Relaxed structures from a DFT study of an O vacancy holding one H in amorphous InGaZnO4 of low density (5.24 g/cm³)

They can include metastable forms and reference structures, such as a clean host or a free molecule. Learned potentials proposed many of the starting structures, and made any amorphous part.

A periodic cell (Ga24HIn24O95Zn24, charge +1), relaxed in r2SCAN:
168
Lattice="13.4297 0 0 0 13.4297 0 0 0 13.4297" pbc="T T T"
In 7.66 5.213 0.121
Zn 4.233 5.977 0.113
O 5.376 10.174 0.18
O 6.793 1.832 0.341
O 8.903 9.731 0.294
O 12.465 2.353 0.556
O 11.4 8.064 0.775
O 9.912 1.568 0.93
O 2.04 0.236 1.186
Ga 9.601 11.271 1.152
O 1.744 3.133 1.428
O 8.46 6.455 1.543
In 9.565 8.147 1.638
O 5.058 12.823 1.63
Ga 4.765 10.885 1.681
O 7.903 3.831 1.778
O 3.594 5.342 1.766
In 13.267 8.254 1.767
O 12.458 13.227 1.768
In 0.523 1.363 2
Ga 6.629 2.577 2.097
In 11.12 2.87 2.175
Ga 3.412 3.557 2.199
O 8.533 12.304 2.198
O 3.089 10.784 2.262
O 10.733 10.582 2.407
Zn 9.283 0.569 2.5
Zn 2.974 12.742 2.517
O 1.706 7.844 2.563
O 4.981 2.811 2.81
O 10.792 4.767 2.838
O 6.191 10.701 2.848
Zn 8.84 5.096 2.927
Zn 12.367 11.667 2.961
In 6.615 12.773 3.049
O 7.49 1.261 3.053
O 0.029 9.984 3.098
In 2.392 6.09 3.348
Zn 2.048 9.599 3.326
O 12.072 7.437 3.377
O 12.716 2.368 3.514
O 8.776 8.506 3.515
O 0.462 5.053 3.576
Ga 12.133 5.649 3.784
O 1.688 1.598 3.865
O 10.138 1.624 3.863
Zn 9.648 10.279 3.943
O 2.891 4 3.971
Ga 1.069 3.351 4.199
Ga 6.602 9.779 4.339
O 3.072 12.662 4.411
O 6.176 8.027 4.495
O 8.011 5.497 4.633
Ga 11.762 1.174 4.686
Ga 7.904 7.326 4.686
O 12.124 12.804 4.69
In 12.633 8.85 4.826
Zn 4.508 3.264 4.908
Zn 8.189 1.259 4.953
O 3.407 6.601 5.071
O 8.097 10.662 5.096
O 6.637 13.175 5.1
O 2.879 9.413 5.174
Ga 2.572 0.767 5.255
O 10.973 9.981 5.353
Zn 3.647 11.208 5.444
Zn 4.471 8.206 5.455
O 6.738 2.498 5.598
O 11.887 5.524 5.603
O 5.478 10.518 5.688
O 4.147 1.571 5.78
O 0.97 3.635 6.003
O 0.504 7.62 5.98
O 0.259 10.323 6.077
Ga 6.878 11.672 6.249
In 7.506 4.258 6.268
O 8.461 7.842 6.347
O 11.79 2.018 6.358
Ga 5.772 1.026 6.452
Ga 1.573 9.101 6.492
In 12.113 11.643 6.457
O 8.885 0.472 6.57
Zn 11.188 4.087 6.58
O 4.779 4.39 6.635
In 0.352 5.579 6.564
Ga 3.633 5.847 6.709
O 1.52 0.758 6.771
In 9.437 9.685 6.824
O 9.392 3.711 7.035
Zn 9.967 1.871 7.284
In 0.243 2.323 7.427
O 4.668 7.367 7.363
O 3.112 11.585 7.355
O 5.893 12.782 7.441
O 2.112 5.739 7.733
O 10.491 11.307 7.697
O 7.847 10.895 7.757
O 7.259 5.562 7.865
O 12.666 4.228 8.007
In 9.065 6.684 8.016
O 10.499 8.248 7.953
O 5.801 1.802 8.234
O 2.075 8.873 8.206
Ga 4.7 11.621 8.225
O 12.95 12.534 8.165
In 1.545 12.647 8.175
In 9.078 12.669 8.243
Zn 4.887 3.47 8.317
Ga 6.152 6.953 8.361
O 5.331 9.982 8.744
Zn 1.38 7.17 8.898
O 10.392 0.851 8.959
O 7.622 7.957 9.1
In 3.811 8.675 9.344
Zn 12.228 0.357 9.409
O 0.352 1.653 9.409
Ga 5.991 0.56 9.583
O 10.242 5.936 9.614
O 13.084 6.791 9.551
In 7.253 10.003 9.619
In 11.376 7.893 9.68
O 7.651 13.149 9.718
O 4.684 12.628 9.785
In 12.309 4.905 9.938
O 5.301 6.957 10.022
O 4.416 3.993 10.053
O 1.824 12.554 10.239
O 2.601 7.287 10.391
Zn 10.109 1.843 10.535
H 0.543 2.988 10.5
Zn 3.753 5.721 10.534
O 8.845 10.949 10.746
O 10.932 3.524 10.846
Zn 7.026 7.261 11.003
O 3.615 10.106 11.044
Ga 3.403 11.947 10.963
Zn 0.935 0.714 11.087
O 0.361 3.686 11.202
O 5.895 1.334 11.263
Ga 9.805 5.146 11.392
Ga 8.367 12.679 11.389
O 12.238 0.78 11.502
O 11.333 8.804 11.477
O 6.477 9.125 11.489
In 5.187 3.187 11.811
O 9.12 0.9 11.855
O 11.51 5.822 11.944
O 8.405 6.321 11.862
Zn 10.132 10.181 12.022
Zn 12.246 2.767 12.133
O 2.755 5.323 12.27
Zn 2.022 7.286 12.296
Ga 4.682 9.189 12.256
O 8.822 3.787 12.451
O 3.766 12.842 12.518
Ga 12.034 7.449 12.606
O 7.172 12.226 12.675
In 1.897 3.593 12.835
Ga 2.533 0.765 12.927
O 5.736 4.892 12.858
O 3.855 7.75 12.919
O 3.67 2.346 13.005
Zn 7.2 10.283 12.984
O 10.36 11.938 13.03
In 5.655 0.139 13.091
Ga 8.552 2.114 13.173
O 0.358 7.639 13.151
In 11.497 0.242 13.406

A periodic cell (Ga24HIn24O95Zn24, charge +1), relaxed in HSE06:
168
Lattice="13.4297 0 0 0 13.4297 0 0 0 13.4297" pbc="T T T"
In 7.638 5.178 0.086
Zn 4.231 5.979 0.121
O 5.42 10.12 0.219
O 8.914 9.753 0.293
O 6.82 1.794 0.357
O 12.498 2.38 0.587
O 11.372 8.018 0.833
O 9.946 1.591 0.912
O 2.065 0.256 1.202
Ga 9.622 11.278 1.164
O 1.772 3.134 1.424
O 8.425 6.435 1.489
In 9.49 8.131 1.572
O 5.092 12.805 1.63
Ga 4.807 10.874 1.693
O 7.883 3.831 1.756
O 3.599 5.349 1.78
In 13.262 8.251 1.788
O 12.51 13.24 1.757
In 0.551 1.378 2.011
Ga 6.629 2.569 2.091
O 8.512 12.354 2.109
In 11.15 2.866 2.188
Ga 3.422 3.569 2.216
O 3.128 10.766 2.254
O 10.734 10.644 2.447
Zn 9.272 0.605 2.472
Zn 2.986 12.715 2.51
O 1.705 7.831 2.556
O 4.984 2.81 2.79
O 10.802 4.757 2.838
Zn 8.839 5.093 2.888
O 6.214 10.702 2.876
Zn 12.389 11.677 2.957
In 6.645 12.77 3.042
O 7.491 1.272 3.069
O 0.039 9.972 3.09
In 2.381 6.086 3.341
Zn 2.068 9.586 3.308
O 12.133 7.42 3.405
O 12.73 2.359 3.522
O 0.47 5.031 3.548
O 8.792 8.471 3.478
O 10.165 1.611 3.846
Ga 12.15 5.634 3.783
O 1.687 1.608 3.884
O 2.896 4.002 3.977
Zn 9.691 10.191 3.968
Ga 1.081 3.358 4.217
Ga 6.615 9.778 4.364
O 3.038 12.641 4.411
O 6.219 8.026 4.543
O 8.03 5.492 4.614
Ga 11.777 1.16 4.679
Ga 7.947 7.32 4.692
O 12.156 12.799 4.694
In 12.673 8.838 4.827
Zn 4.495 3.266 4.935
Zn 8.168 1.266 4.961
O 3.381 6.59 5.062
O 8.12 10.639 5.109
O 6.653 13.167 5.087
O 2.892 9.399 5.173
Ga 2.575 0.752 5.252
Zn 4.475 8.169 5.443
O 11.008 9.925 5.387
Zn 3.651 11.2 5.45
O 6.729 2.521 5.629
O 11.909 5.505 5.6
O 5.492 10.529 5.692
O 4.159 1.543 5.752
O 0.967 3.656 6.015
O 0.502 7.619 6.019
O 0.284 10.314 6.051
Ga 6.893 11.674 6.242
In 7.573 4.257 6.252
O 8.612 7.828 6.31
O 11.812 1.988 6.357
In 12.148 11.626 6.437
Ga 5.773 1.028 6.459
Ga 1.59 9.095 6.493
O 8.849 0.507 6.59
Zn 11.206 4.059 6.557
In 0.328 5.583 6.611
O 4.689 4.38 6.655
Ga 3.58 5.847 6.707
O 1.548 0.766 6.788
In 9.461 9.717 6.846
O 9.416 3.684 7.012
Zn 9.99 1.856 7.299
O 4.633 7.35 7.348
In 0.259 2.319 7.414
O 3.131 11.6 7.358
O 5.903 12.782 7.424
O 10.48 11.393 7.612
O 7.249 5.582 7.809
O 2.08 5.761 7.753
O 7.852 10.9 7.767
O 12.663 4.187 8.007
In 9.016 6.747 8.057
O 5.746 1.795 8.24
O 10.312 8.402 8.219
O 2.087 8.9 8.211
Ga 4.717 11.63 8.224
O 12.995 12.459 8.156
In 1.573 12.648 8.177
In 9.057 12.693 8.229
Zn 4.81 3.447 8.312
Ga 6.088 6.909 8.353
O 5.317 9.992 8.771
Zn 1.358 7.216 8.909
O 10.405 0.832 8.969
O 7.525 7.942 9.08
Zn 12.238 0.316 9.328
O 0.329 1.624 9.386
O 13.028 6.747 9.405
In 3.793 8.698 9.375
Ga 5.973 0.58 9.594
O 10.208 5.895 9.577
In 7.251 9.984 9.606
O 7.637 13.185 9.69
In 11.352 7.818 9.771
O 4.683 12.639 9.779
In 12.291 4.877 9.91
O 4.345 3.999 10.045
O 5.244 6.94 10.012
O 1.839 12.556 10.231
O 2.558 7.33 10.412
H 0.564 3.006 10.524
Zn 3.687 5.734 10.539
Zn 10.228 1.776 10.599
O 8.819 10.968 10.745
O 10.951 3.536 10.877
Zn 6.978 7.25 10.99
Ga 3.413 11.96 10.967
Zn 0.922 0.714 11.066
O 3.628 10.121 11.074
O 0.377 3.699 11.212
O 5.888 1.357 11.27
Ga 9.79 5.136 11.368
Ga 8.317 12.701 11.352
O 12.169 0.822 11.514
O 11.355 8.837 11.508
O 6.471 9.119 11.478
In 5.141 3.196 11.771
O 8.364 6.283 11.821
O 9.103 0.882 11.854
O 11.484 5.913 11.864
Zn 10.168 10.25 11.992
Zn 12.274 2.789 12.169
O 2.724 5.351 12.292
Zn 2.017 7.324 12.332
Ga 4.693 9.197 12.277
O 8.825 3.779 12.444
O 3.776 12.863 12.516
Ga 12.014 7.485 12.649
O 7.121 12.22 12.616
O 5.715 4.869 12.84
Ga 2.521 0.762 12.931
O 3.63 2.358 12.945
In 1.902 3.617 12.852
O 3.863 7.755 12.921
Zn 7.216 10.291 12.954
In 5.657 0.147 13.096
O 10.43 11.929 13.066
Ga 8.562 2.105 13.163
O 0.337 7.671 13.181
In 11.528 0.243 13.426
